Relaxed point defects in HfNb2C2 (Immm)

Each is one defect in a periodic cell, named by the atoms that it adds and removes. Nearby atoms may have rearranged, and its site needn't be the most stable one. Unless it was free, the lattice is the bulk crystal's, which may come from another functional.

One interstitial C atom (C31Hf15Nb30), relaxed in r2SCAN with the lattice free:
76
Lattice="0 0 9.843 -8.0522 -6.5688 -4.9215 8.0522 -6.5688 4.9215" pbc="T T T"
C -6.426 -6.564 -3.297
Nb -4.82 -6.588 -1.838
C -4.82 -8.759 -1.642
C -4.809 -4.399 -1.635
Hf -3.204 -8.759 -0.004
Hf -3.204 -4.39 -0.004
C -4.82 -8.759 1.634
C -1.589 -8.759 1.634
C 1.624 -8.759 1.635
C -4.809 -4.399 1.626
C -1.599 -4.399 1.626
C 1.626 -4.386 1.625
Nb -1.656 -2.19 1.726
Nb -1.588 -10.93 1.83
Nb 1.635 -10.936 1.822
Nb -4.82 -6.588 1.83
Nb -1.588 -6.588 1.83
Nb 1.635 -6.583 1.822
Nb 1.608 -2.19 1.807
Nb -3.204 -8.759 3.11
Nb 0.036 -8.759 3.107
Nb -3.204 -4.394 3.103
Nb 0.009 -4.367 3.091
Nb 3.233 -4.361 3.084
Nb 0.009 -0.014 3.091
Nb 3.3 -8.759 3.187
C 0.018 -10.955 3.288
C -6.426 -6.564 3.288
C -3.204 -6.574 3.292
C 0.018 -6.564 3.288
C 3.243 -6.551 3.287
C 0.02 -2.19 3.278
Hf -1.594 -10.977 4.917
Hf 1.616 -11.011 4.917
C 4.848 -8.759 4.917
Hf 4.848 -6.56 4.917
Hf -4.815 -6.541 4.917
Hf -1.594 -6.541 4.917
Hf 1.616 -6.508 4.917
Hf -1.591 -2.19 4.917
Hf 1.634 -2.19 4.917
C 0.018 -10.955 6.546
C -3.204 -6.574 6.543
C 0.018 -6.564 6.546
C 3.243 -6.551 6.548
C 6.453 -6.551 6.548
Nb 3.3 -8.759 6.648
C 0.02 -2.19 6.556
Nb -3.204 -8.759 6.724
Nb 0.036 -8.759 6.728
Nb -3.204 -4.394 6.732
Nb 0.009 -4.367 6.743
Nb 0.009 -0.014 6.743
Nb 3.233 -4.361 6.751
Nb -1.588 -10.93 8.005
Nb 1.635 -10.936 8.013
Nb -1.588 -6.588 8.005
Nb 1.635 -6.583 8.013
Nb 4.848 -6.556 8.025
Nb 1.608 -2.19 8.028
Nb -1.656 -2.19 8.109
C -1.589 -8.759 8.201
C 1.624 -8.759 8.2
C 4.848 -8.759 8.181
C -1.599 -4.399 8.208
C 1.626 -4.386 8.21
C 4.848 -4.376 8.213
Hf 0.028 -13.076 9.839
Hf 0.01 -8.759 9.839
Hf 3.235 -8.759 9.839
Hf 0.028 -4.442 9.839
Hf 3.238 -4.409 9.839
C 4.848 -8.759 11.497
C 4.848 -4.376 11.464
Nb 4.848 -6.556 11.653
C 6.453 -6.551 13.13
